Relaxed structures: Pmc21 ScAlN2(100) [wurtzite (11-20)] on Pbca ZnAs(010)

3 cells of ScAlN2(100) on 2 of ZnAs(010), with [010] along [100]; the film is strained by +1.8% and −4.3% in the plane and +1.6% along its normal. The learned potential PET-MAD placed the film on the substrate, for up to three pairs of terminations. DFT then relaxed up to 6 Å on each side of the interface, with the rest of the substrate held and the rest of the film rigid, and the same atoms of each slab alone.

The interface (36 Al, 56 As, 72 N, 36 Sc and 56 Zn atoms), relaxed in r2SCAN+rVV10:
256
Lattice="5.6609 0 0 0 15.0614 0 0 0 57.6" pbc="T T F"
As 2.031 0.744 6.804
As 4.864 3.019 6.804
As 2.031 8.275 6.804
As 4.864 10.549 6.804
Zn 3.239 4.708 7.492
Zn 0.407 6.588 7.486
Zn 3.239 12.239 7.492
Zn 0.407 14.118 7.486
As 0.787 4.324 8.147
As 3.617 6.973 8.146
As 0.787 11.855 8.147
As 3.617 14.503 8.146
Zn 5.599 1.324 8.439
Zn 2.772 2.435 8.439
Zn 5.599 8.854 8.439
Zn 2.772 9.966 8.439
Zn 5.476 4.753 10.371
Zn 2.648 6.544 10.373
Zn 5.476 12.284 10.371
Zn 2.648 14.075 10.373
As 0.792 0.77 10.68
As 3.623 2.996 10.681
As 0.792 8.3 10.68
As 3.623 10.527 10.681
As 2.053 4.53 11.723
As 4.884 6.766 11.723
As 2.053 12.061 11.723
As 4.884 14.297 11.723
Zn 3.051 1.005 12.025
Zn 0.22 2.761 12.025
Zn 3.051 8.535 12.025
Zn 0.22 10.291 12.025
Zn 3.051 4.77 13.961
Zn 0.22 6.526 13.961
Zn 3.051 12.301 13.961
Zn 0.22 14.057 13.961
As 2.053 0.765 14.263
As 4.884 3.001 14.263
As 2.053 8.295 14.263
As 4.884 10.531 14.263
As 0.777 4.53 15.331
As 3.608 6.766 15.331
As 0.777 12.061 15.331
As 3.608 14.297 15.331
Zn 5.441 1.005 15.633
Zn 2.61 2.761 15.633
Zn 5.441 8.535 15.633
Zn 2.61 10.291 15.633
Zn 5.441 4.77 17.568
Zn 2.61 6.526 17.568
Zn 5.441 12.301 17.568
Zn 2.61 14.057 17.568
As 0.777 0.765 17.87
As 3.608 3.001 17.87
As 0.777 8.295 17.87
As 3.608 10.531 17.87
As 2.053 4.53 18.938
As 4.884 6.766 18.938
As 2.053 12.061 18.938
As 4.884 14.297 18.938
Zn 3.051 1.005 19.24
Zn 0.22 2.761 19.24
Zn 3.051 8.535 19.24
Zn 0.22 10.291 19.24
Zn 3.051 4.77 21.175
Zn 0.22 6.526 21.175
Zn 3.051 12.301 21.175
Zn 0.22 14.057 21.175
As 2.053 0.765 21.478
As 4.884 3.001 21.478
As 2.053 8.295 21.478
As 4.884 10.531 21.478
As 0.777 4.53 22.545
As 3.608 6.766 22.545
As 0.777 12.061 22.545
As 3.608 14.297 22.545
Zn 5.441 1.005 22.848
Zn 2.61 2.761 22.848
Zn 5.441 8.535 22.848
Zn 2.61 10.291 22.848
Zn 5.441 4.77 24.783
Zn 2.61 6.526 24.783
Zn 5.441 12.301 24.783
Zn 2.61 14.057 24.783
As 0.777 0.765 25.085
As 3.608 3.001 25.085
As 0.777 8.295 25.085
As 3.608 10.531 25.085
As 4.893 6.787 26.149
As 2.014 12.028 26.12
As 4.852 14.311 26.073
As 2.036 4.516 26.169
Zn 3.012 1.037 26.414
Zn 0.192 2.776 26.531
Zn 0.171 10.252 26.482
Zn 3.019 8.551 26.568
Zn 0.297 13.745 28.135
Zn 2.959 12.048 28.344
Zn 0.185 6.912 28.4
Zn 2.829 4.617 28.502
As 1.995 0.573 28.59
As 4.839 3.097 28.843
As 4.849 10.395 28.787
As 2.19 8.274 29.002
Zn 5.173 0.79 29.187
As 3.585 14.075 29.57
As 3.811 6.556 29.664
As 0.685 12.048 29.764
As 0.962 4.262 30.041
Zn 5.431 8.625 30.436
Zn 2.495 10.613 30.432
Zn 2.143 2.023 30.556
Sc 4.851 1.93 32.2
Sc 4.88 11.605 32.184
Sc 2.837 14.232 32.185
N 2.85 1.334 32.253
Sc 2.649 4.307 32.34
Sc 4.966 6.169 32.262
N 5.085 8.398 32.308
Sc 2.975 8.511 32.3
N 2.947 10.779 32.296
N 4.616 3.873 32.633
N 2.973 6.309 32.676
N 4.581 13.523 32.656
N 0.157 1.027 33.782
N 0.24 10.96 33.829
Al 1.996 11.595 33.803
N 1.769 13.49 33.779
Al 1.918 1.669 33.941
Al 0.172 9.102 33.924
Al 0.044 14.191 33.934
N 1.762 3.513 33.967
N 1.924 8.503 34.039
N 0.266 5.99 34.055
Al 0.04 4.141 34.153
Al 1.98 6.644 34.197
Sc 2.821 14 35.541
N 2.773 1.145 35.587
Sc 4.858 1.466 35.61
Sc 2.87 4.03 35.642
N 4.93 8.768 35.624
N 2.849 11.342 35.582
Sc 4.955 11.632 35.558
Sc 4.86 6.639 35.661
Sc 2.885 9.202 35.665
N 4.93 13.805 35.667
N 4.898 3.609 35.753
N 2.855 6.145 35.77
N 0.227 1.017 37.319
Al 1.971 1.646 37.319
N 1.862 3.509 37.319
Al 0.123 4.165 37.319
N 0.227 6.037 37.319
Al 1.971 6.666 37.319
N 1.862 8.53 37.319
Al 0.123 9.185 37.319
N 0.227 11.058 37.319
Al 1.971 11.687 37.319
N 1.862 13.55 37.319
Al 0.123 14.206 37.319
N 2.82 1.214 39.007
Sc 4.89 1.58 39.008
N 4.927 3.743 39.008
Sc 2.859 4.086 39.007
N 2.82 6.234 39.007
Sc 4.89 6.601 39.008
N 4.927 8.763 39.008
Sc 2.859 9.106 39.007
N 2.82 11.255 39.007
Sc 4.89 11.621 39.008
N 4.927 13.784 39.008
Sc 2.859 14.127 39.007
N 0.227 1.017 40.695
Al 1.971 1.646 40.695
N 1.862 3.509 40.695
Al 0.123 4.165 40.695
N 0.227 6.037 40.695
Al 1.971 6.666 40.695
N 1.862 8.53 40.695
Al 0.123 9.185 40.695
N 0.227 11.058 40.695
Al 1.971 11.687 40.695
N 1.862 13.55 40.695
Al 0.123 14.206 40.695
N 2.82 1.214 42.383
Sc 4.89 1.58 42.385
N 4.927 3.743 42.384
Sc 2.859 4.086 42.384
N 2.82 6.234 42.383
Sc 4.89 6.601 42.385
N 4.927 8.763 42.384
Sc 2.859 9.106 42.384
N 2.82 11.255 42.383
Sc 4.89 11.621 42.385
N 4.927 13.784 42.384
Sc 2.859 14.127 42.384
N 0.227 1.017 44.072
Al 1.971 1.646 44.072
N 1.862 3.509 44.072
Al 0.123 4.165 44.072
N 0.227 6.037 44.072
Al 1.971 6.666 44.072
N 1.862 8.53 44.072
Al 0.123 9.185 44.072
N 0.227 11.058 44.072
Al 1.971 11.687 44.072
N 1.862 13.55 44.072
Al 0.123 14.206 44.072
N 2.82 1.214 45.76
Sc 4.89 1.58 45.761
N 4.927 3.743 45.76
Sc 2.859 4.086 45.76
N 2.82 6.234 45.76
Sc 4.89 6.601 45.761
N 4.927 8.763 45.76
Sc 2.859 9.106 45.76
N 2.82 11.255 45.76
Sc 4.89 11.621 45.761
N 4.927 13.784 45.76
Sc 2.859 14.127 45.76
Al 1.954 1.648 47.415
Al 0.134 4.162 47.415
Al 1.954 6.668 47.415
Al 0.134 9.183 47.415
Al 1.954 11.689 47.415
Al 0.134 14.203 47.415
N 0.209 1.011 47.465
N 1.877 3.518 47.465
N 0.209 6.032 47.465
N 1.877 8.539 47.465
N 0.209 11.052 47.465
N 1.877 13.559 47.465
N 2.801 1.19 49.087
N 4.949 3.701 49.088
N 2.801 6.21 49.087
N 4.949 8.722 49.088
N 2.801 11.23 49.087
N 4.949 13.742 49.088
Sc 4.85 1.567 49.174
Sc 2.902 4.077 49.171
Sc 4.85 6.587 49.174
Sc 2.902 9.097 49.171
Sc 4.85 11.608 49.174
Sc 2.902 14.117 49.171
Al 1.766 1.723 50.532
Al 0.328 4.233 50.531
Al 1.766 6.744 50.532
Al 0.328 9.253 50.531
Al 1.766 11.764 50.532
Al 0.328 14.274 50.531
N 0.178 0.962 50.834
N 1.915 3.472 50.833
N 0.178 5.982 50.834
N 1.915 8.493 50.833
N 0.178 11.002 50.834
N 1.915 13.513 50.833

The strained slab of Pmc21 ScAlN2(100) [wurtzite (11-20)] alone (36 Al, 72 N and 36 Sc atoms), relaxed in r2SCAN+rVV10:
144
Lattice="5.6609 0 0 0 15.0614 0 0 0 32" pbc="T T F"
Sc 4.897 1.542 6.716
Sc 2.88 4.052 6.718
Sc 4.897 6.562 6.716
Sc 2.88 9.072 6.718
Sc 4.897 11.582 6.716
Sc 2.88 14.092 6.718
N 4.846 3.622 6.849
N 4.846 8.643 6.849
N 4.846 13.663 6.849
N 2.931 1.112 6.85
N 2.931 6.133 6.85
N 2.931 11.153 6.85
N 0.237 0.991 8.377
Al 2.004 1.617 8.421
N 1.878 3.502 8.379
Al 0.11 4.128 8.421
N 0.237 6.012 8.377
Al 2.004 6.638 8.421
N 1.878 8.522 8.379
Al 0.11 9.148 8.421
N 0.237 11.032 8.377
Al 2.004 11.658 8.421
N 1.878 13.543 8.379
Al 0.11 14.169 8.421
N 2.834 1.199 10.119
Sc 4.9 1.564 10.088
N 4.94 3.714 10.118
Sc 2.873 4.071 10.091
N 2.834 6.22 10.119
Sc 4.9 6.585 10.088
N 4.94 8.735 10.118
Sc 2.873 9.092 10.091
N 2.834 11.24 10.119
Sc 4.9 11.605 10.088
N 4.94 13.755 10.118
Sc 2.873 14.112 10.091
N 0.236 1.016 11.784
Al 1.981 1.645 11.784
N 1.872 3.508 11.784
Al 0.133 4.164 11.784
N 0.236 6.037 11.784
Al 1.981 6.666 11.784
N 1.872 8.529 11.784
Al 0.133 9.184 11.784
N 0.236 11.057 11.784
Al 1.981 11.686 11.784
N 1.872 13.549 11.784
Al 0.133 14.205 11.784
N 2.83 1.213 13.472
Sc 4.899 1.579 13.473
N 4.936 3.742 13.472
Sc 2.868 4.085 13.472
N 2.83 6.234 13.472
Sc 4.899 6.6 13.473
N 4.936 8.763 13.472
Sc 2.868 9.106 13.472
N 2.83 11.254 13.472
Sc 4.899 11.62 13.473
N 4.936 13.783 13.472
Sc 2.868 14.126 13.472
N 0.236 1.016 15.16
Al 1.981 1.645 15.16
N 1.872 3.508 15.16
Al 0.133 4.164 15.16
N 0.236 6.037 15.16
Al 1.981 6.666 15.16
N 1.872 8.529 15.16
Al 0.133 9.184 15.16
N 0.236 11.057 15.16
Al 1.981 11.686 15.16
N 1.872 13.549 15.16
Al 0.133 14.205 15.16
N 2.83 1.213 16.848
Sc 4.899 1.579 16.849
N 4.936 3.742 16.848
Sc 2.868 4.085 16.848
N 2.83 6.234 16.848
Sc 4.899 6.6 16.849
N 4.936 8.763 16.848
Sc 2.868 9.106 16.848
N 2.83 11.254 16.848
Sc 4.899 11.62 16.849
N 4.936 13.783 16.848
Sc 2.868 14.126 16.848
N 0.236 1.016 18.536
Al 1.981 1.645 18.536
N 1.872 3.508 18.536
Al 0.133 4.164 18.536
N 0.236 6.037 18.536
Al 1.981 6.666 18.536
N 1.872 8.529 18.536
Al 0.133 9.184 18.536
N 0.236 11.057 18.536
Al 1.981 11.686 18.536
N 1.872 13.549 18.536
Al 0.133 14.205 18.536
N 2.83 1.213 20.224
Sc 4.899 1.579 20.226
N 4.936 3.742 20.225
Sc 2.868 4.085 20.224
N 2.83 6.234 20.224
Sc 4.899 6.6 20.226
N 4.936 8.763 20.225
Sc 2.868 9.106 20.224
N 2.83 11.254 20.224
Sc 4.899 11.62 20.226
N 4.936 13.783 20.225
Sc 2.868 14.126 20.224
N 0.218 1.011 21.93
Al 1.963 1.647 21.879
N 1.887 3.518 21.929
Al 0.143 4.162 21.879
N 0.218 6.031 21.93
Al 1.963 6.668 21.879
N 1.887 8.538 21.929
Al 0.143 9.182 21.879
N 0.218 11.052 21.93
Al 1.963 11.688 21.879
N 1.887 13.559 21.929
Al 0.143 14.203 21.879
N 2.811 1.189 23.552
Sc 4.859 1.566 23.638
N 4.959 3.7 23.552
Sc 2.912 4.076 23.635
N 2.811 6.209 23.552
Sc 4.859 6.587 23.638
N 4.959 8.721 23.552
Sc 2.912 9.096 23.635
N 2.811 11.23 23.552
Sc 4.859 11.607 23.638
N 4.959 13.741 23.552
Sc 2.912 14.117 23.635
Al 1.775 1.723 24.996
Al 0.338 4.232 24.995
Al 1.775 6.743 24.996
Al 0.338 9.253 24.995
Al 1.775 11.764 24.996
Al 0.338 14.273 24.995
N 0.188 0.961 25.298
N 1.925 3.472 25.297
N 0.188 5.981 25.298
N 1.925 8.492 25.297
N 0.188 11.002 25.298
N 1.925 13.512 25.297

The interface (36 Al, 56 As, 72 N, 36 Sc and 56 Zn atoms), relaxed in r2SCAN+rVV10:
256
Lattice="5.6609 0 0 0 15.0614 0 0 0 57.6" pbc="T T F"
As 2.031 0.744 6.92
As 4.864 3.019 6.919
As 2.031 8.275 6.92
As 4.864 10.549 6.919
Zn 3.239 4.708 7.607
Zn 0.407 6.588 7.602
Zn 3.239 12.239 7.607
Zn 0.407 14.118 7.602
As 0.787 4.324 8.262
As 3.617 6.973 8.262
As 0.787 11.855 8.262
As 3.617 14.503 8.262
Zn 5.599 1.324 8.555
Zn 2.772 2.435 8.555
Zn 5.599 8.854 8.555
Zn 2.772 9.966 8.555
Zn 5.476 4.753 10.487
Zn 2.648 6.544 10.489
Zn 5.476 12.284 10.487
Zn 2.648 14.075 10.489
As 0.792 0.77 10.795
As 3.623 2.996 10.797
As 0.792 8.3 10.795
As 3.623 10.527 10.797
As 2.053 4.53 11.839
As 4.884 6.766 11.839
As 2.053 12.061 11.839
As 4.884 14.297 11.839
Zn 3.051 1.005 12.141
Zn 0.22 2.761 12.141
Zn 3.051 8.535 12.141
Zn 0.22 10.291 12.141
Zn 3.051 4.77 14.076
Zn 0.22 6.526 14.076
Zn 3.051 12.301 14.076
Zn 0.22 14.057 14.076
As 2.053 0.765 14.379
As 4.884 3.001 14.379
As 2.053 8.295 14.379
As 4.884 10.531 14.379
As 0.777 4.53 15.446
As 3.608 6.766 15.446
As 0.777 12.061 15.446
As 3.608 14.297 15.446
Zn 5.441 1.005 15.749
Zn 2.61 2.761 15.749
Zn 5.441 8.535 15.749
Zn 2.61 10.291 15.749
Zn 5.441 4.77 17.684
Zn 2.61 6.526 17.684
Zn 5.441 12.301 17.684
Zn 2.61 14.057 17.684
As 0.777 0.765 17.986
As 3.608 3.001 17.986
As 0.777 8.295 17.986
As 3.608 10.531 17.986
As 2.053 4.53 19.054
As 4.884 6.766 19.054
As 2.053 12.061 19.054
As 4.884 14.297 19.054
Zn 3.051 1.005 19.356
Zn 0.22 2.761 19.356
Zn 3.051 8.535 19.356
Zn 0.22 10.291 19.356
Zn 3.051 4.77 21.291
Zn 0.22 6.526 21.291
Zn 3.051 12.301 21.291
Zn 0.22 14.057 21.291
As 2.053 0.765 21.593
As 4.884 3.001 21.593
As 2.053 8.295 21.593
As 4.884 10.531 21.593
As 0.777 4.53 22.661
As 3.608 6.766 22.661
As 0.777 12.061 22.661
As 3.608 14.297 22.661
Zn 5.441 1.005 22.963
Zn 2.61 2.761 22.963
Zn 5.441 8.535 22.963
Zn 2.61 10.291 22.963
Zn 5.441 4.77 24.898
Zn 2.61 6.526 24.898
Zn 5.441 12.301 24.898
Zn 2.61 14.057 24.898
As 0.777 0.765 25.201
As 3.608 3.001 25.201
As 0.777 8.295 25.201
As 3.608 10.531 25.201
As 4.864 6.768 26.213
As 2.007 12.033 26.186
As 4.918 14.284 26.273
As 2.062 4.518 26.367
Zn 3.063 8.53 26.482
Zn 0.179 10.261 26.549
Zn 3.09 0.989 26.575
Zn 0.193 2.765 26.663
Zn 0.094 6.712 28.435
Zn 2.871 12.207 28.389
Zn 0.289 14.1 28.535
As 2.121 8.308 28.679
As 2.145 0.577 28.808
Zn 2.84 4.808 28.811
As 4.919 10.327 28.795
As 4.711 3.154 29.059
As 0.681 11.922 29.824
As 3.887 13.906 29.758
As 0.637 4.87 29.934
As 3.701 7.015 29.983
Zn 2.734 10.336 29.964
Zn 1.428 2.532 30.112
Zn 0.16 8.452 30.312
Zn 4.063 1.24 30.487
N 2.894 10.354 31.949
N 1.157 7.863 31.968
N 1.41 2.602 32.1
Al 2.925 8.496 32.118
N 3.318 0.542 32.192
Al 1.233 6.013 32.202
Al 1.343 11.391 32.173
Al 3.26 13.734 32.211
N 2.86 5.229 32.308
N 1.528 13.249 32.254
Al 1.547 0.826 32.503
Al 3.001 3.478 32.452
Sc 0.413 3.518 33.735
N 3.896 8.173 33.745
Sc 0.31 8.56 33.711
Sc 3.983 10.994 33.651
Sc 3.977 6.008 33.767
N 0.418 10.751 33.755
N 4.018 13.125 33.834
Sc 4.197 0.984 33.936
N 4.058 3.087 33.933
N 0.364 5.634 33.855
Sc 0.411 13.468 33.876
N 0.524 0.522 33.979
N 1.339 7.997 35.427
N 3.062 10.474 35.436
N 3.063 0.395 35.512
N 1.396 2.952 35.459
Al 3.134 3.611 35.541
N 3.013 5.476 35.503
Al 1.261 6.111 35.489
Al 3.107 8.604 35.474
Al 1.302 11.091 35.494
N 1.427 12.94 35.549
Al 3.153 13.579 35.501
Al 1.345 1.076 35.57
N 0.44 0.646 37.181
Sc 4.033 0.989 37.181
N 3.994 3.137 37.18
Sc 0.403 3.503 37.182
N 0.44 5.666 37.181
Sc 4.033 6.009 37.181
N 3.994 8.158 37.18
Sc 0.403 8.524 37.182
N 0.44 10.687 37.181
Sc 4.033 11.03 37.181
N 3.994 13.178 37.18
Sc 0.403 13.544 37.182
N 3.037 0.412 38.868
Al 1.297 1.067 38.868
N 1.401 2.94 38.868
Al 3.145 3.569 38.868
N 3.037 5.432 38.868
Al 1.297 6.088 38.868
N 1.401 7.961 38.868
Al 3.145 8.589 38.868
N 3.037 10.453 38.868
Al 1.297 11.108 38.868
N 1.401 12.981 38.868
Al 3.145 13.61 38.868
N 0.44 0.646 40.557
Sc 4.033 0.989 40.557
N 3.994 3.137 40.556
Sc 0.403 3.503 40.558
N 0.44 5.666 40.557
Sc 4.033 6.009 40.557
N 3.994 8.158 40.556
Sc 0.403 8.524 40.558
N 0.44 10.687 40.557
Sc 4.033 11.03 40.557
N 3.994 13.178 40.556
Sc 0.403 13.544 40.558
N 3.037 0.412 42.245
Al 1.297 1.067 42.245
N 1.401 2.94 42.245
Al 3.145 3.569 42.245
N 3.037 5.432 42.245
Al 1.297 6.088 42.245
N 1.401 7.961 42.245
Al 3.145 8.589 42.245
N 3.037 10.453 42.245
Al 1.297 11.108 42.245
N 1.401 12.981 42.245
Al 3.145 13.61 42.245
N 0.44 0.646 43.933
Sc 4.033 0.989 43.933
N 3.994 3.137 43.933
Sc 0.403 3.503 43.934
N 0.44 5.666 43.933
Sc 4.033 6.009 43.933
N 3.994 8.158 43.933
Sc 0.403 8.524 43.934
N 0.44 10.687 43.933
Sc 4.033 11.03 43.933
N 3.994 13.178 43.933
Sc 0.403 13.544 43.934
N 3.037 0.412 45.621
Al 1.297 1.067 45.621
N 1.401 2.94 45.621
Al 3.145 3.569 45.621
N 3.037 5.432 45.621
Al 1.297 6.088 45.621
N 1.401 7.961 45.621
Al 3.145 8.589 45.621
N 3.037 10.453 45.621
Al 1.297 11.108 45.621
N 1.401 12.981 45.621
Al 3.145 13.61 45.621
N 0.445 0.628 47.287
Sc 4.036 0.98 47.308
N 3.999 3.133 47.285
Sc 0.407 3.493 47.313
N 0.445 5.649 47.287
Sc 4.036 6 47.308
N 3.999 8.154 47.285
Sc 0.407 8.513 47.313
N 0.445 10.669 47.287
Sc 4.036 11.021 47.308
N 3.999 13.174 47.285
Sc 0.407 13.533 47.313
N 3.043 0.403 49.029
Al 1.271 1.026 48.993
N 1.402 2.915 49.033
Al 3.175 3.535 48.991
N 3.043 5.424 49.029
Al 1.271 6.046 48.993
N 1.402 7.935 49.033
Al 3.175 8.555 48.991
N 3.043 10.444 49.029
Al 1.271 11.067 48.993
N 1.402 12.956 49.033
Al 3.175 13.575 48.991
N 0.359 0.54 50.573
N 4.088 3.051 50.57
N 0.359 5.56 50.573
N 4.088 8.072 50.57
N 0.359 10.581 50.573
N 4.088 13.092 50.57
Sc 4.052 0.955 50.697
Sc 0.395 3.467 50.703
Sc 4.052 5.976 50.697
Sc 0.395 8.487 50.703
Sc 4.052 10.996 50.697
Sc 0.395 13.508 50.703

The strained slab of Pmc21 ScAlN2(100) [wurtzite (11-20)] alone (36 Al, 72 N and 36 Sc atoms), relaxed in r2SCAN+rVV10:
144
Lattice="5.6609 0 0 0 15.0614 0 0 0 32" pbc="T T F"
N 3.087 0.378 6.702
N 1.356 2.888 6.701
N 3.087 5.398 6.702
N 1.356 7.909 6.701
N 3.087 10.419 6.702
N 1.356 12.929 6.701
Al 1.495 1.136 6.982
Al 2.949 3.646 6.982
Al 1.495 6.156 6.982
Al 2.949 8.666 6.982
Al 1.495 11.177 6.982
Al 2.949 13.687 6.982
N 0.465 0.602 8.447
Sc 4.08 0.976 8.362
N 3.978 3.111 8.447
Sc 0.362 3.487 8.361
N 0.465 5.622 8.447
Sc 4.08 5.997 8.362
N 3.978 8.131 8.447
Sc 0.362 8.508 8.361
N 0.465 10.643 8.447
Sc 4.08 11.017 8.362
N 3.978 13.152 8.447
Sc 0.362 13.528 8.361
N 3.057 0.428 10.076
Al 1.313 1.07 10.114
N 1.384 2.942 10.076
Al 3.129 3.577 10.114
N 3.057 5.449 10.076
Al 1.313 6.09 10.114
N 1.384 7.963 10.076
Al 3.129 8.597 10.114
N 3.057 10.469 10.076
Al 1.313 11.111 10.114
N 1.384 12.983 10.076
Al 3.129 13.618 10.114
N 0.443 0.643 11.775
Sc 4.036 0.986 11.775
N 3.998 3.135 11.775
Sc 0.406 3.501 11.776
N 0.443 5.663 11.775
Sc 4.036 6.006 11.775
N 3.998 8.155 11.775
Sc 0.406 8.521 11.776
N 0.443 10.684 11.775
Sc 4.036 11.027 11.775
N 3.998 13.175 11.775
Sc 0.406 13.542 11.776
N 3.04 0.409 13.463
Al 1.301 1.065 13.463
N 1.404 2.938 13.463
Al 3.149 3.566 13.463
N 3.04 5.43 13.463
Al 1.301 6.085 13.463
N 1.404 7.958 13.463
Al 3.149 8.587 13.463
N 3.04 10.45 13.463
Al 1.301 11.106 13.463
N 1.404 12.979 13.463
Al 3.149 13.607 13.463
N 0.443 0.643 15.152
Sc 4.036 0.986 15.152
N 3.998 3.135 15.151
Sc 0.406 3.501 15.152
N 0.443 5.663 15.152
Sc 4.036 6.006 15.152
N 3.998 8.155 15.151
Sc 0.406 8.521 15.152
N 0.443 10.684 15.152
Sc 4.036 11.027 15.152
N 3.998 13.175 15.151
Sc 0.406 13.542 15.152
N 3.04 0.409 16.84
Al 1.301 1.065 16.84
N 1.404 2.938 16.839
Al 3.149 3.566 16.839
N 3.04 5.43 16.84
Al 1.301 6.085 16.84
N 1.404 7.958 16.839
Al 3.149 8.587 16.839
N 3.04 10.45 16.84
Al 1.301 11.106 16.84
N 1.404 12.979 16.839
Al 3.149 13.607 16.839
N 0.443 0.643 18.528
Sc 4.036 0.986 18.528
N 3.998 3.135 18.527
Sc 0.406 3.501 18.529
N 0.443 5.663 18.528
Sc 4.036 6.006 18.528
N 3.998 8.155 18.527
Sc 0.406 8.521 18.529
N 0.443 10.684 18.528
Sc 4.036 11.027 18.528
N 3.998 13.175 18.527
Sc 0.406 13.542 18.529
N 3.04 0.409 20.216
Al 1.301 1.065 20.216
N 1.404 2.938 20.216
Al 3.149 3.566 20.216
N 3.04 5.43 20.216
Al 1.301 6.085 20.216
N 1.404 7.958 20.216
Al 3.149 8.587 20.216
N 3.04 10.45 20.216
Al 1.301 11.106 20.216
N 1.404 12.979 20.216
Al 3.149 13.607 20.216
N 0.448 0.625 21.882
Sc 4.039 0.977 21.902
N 4.002 3.131 21.88
Sc 0.41 3.49 21.908
N 0.448 5.646 21.882
Sc 4.039 5.997 21.902
N 4.002 8.151 21.88
Sc 0.41 8.51 21.908
N 0.448 10.666 21.882
Sc 4.039 11.018 21.902
N 4.002 13.172 21.88
Sc 0.41 13.531 21.908
N 3.046 0.401 23.624
Al 1.274 1.023 23.587
N 1.405 2.912 23.628
Al 3.178 3.532 23.585
N 3.046 5.421 23.624
Al 1.274 6.044 23.587
N 1.405 7.933 23.628
Al 3.178 8.553 23.585
N 3.046 10.442 23.624
Al 1.274 11.064 23.587
N 1.405 12.953 23.628
Al 3.178 13.573 23.585
N 0.363 0.537 25.167
N 4.092 3.048 25.164
N 0.363 5.558 25.167
N 4.092 8.069 25.164
N 0.363 10.578 25.167
N 4.092 13.089 25.164
Sc 4.056 0.953 25.292
Sc 0.398 3.464 25.298
Sc 4.056 5.973 25.292
Sc 0.398 8.485 25.298
Sc 4.056 10.993 25.292
Sc 0.398 13.505 25.298
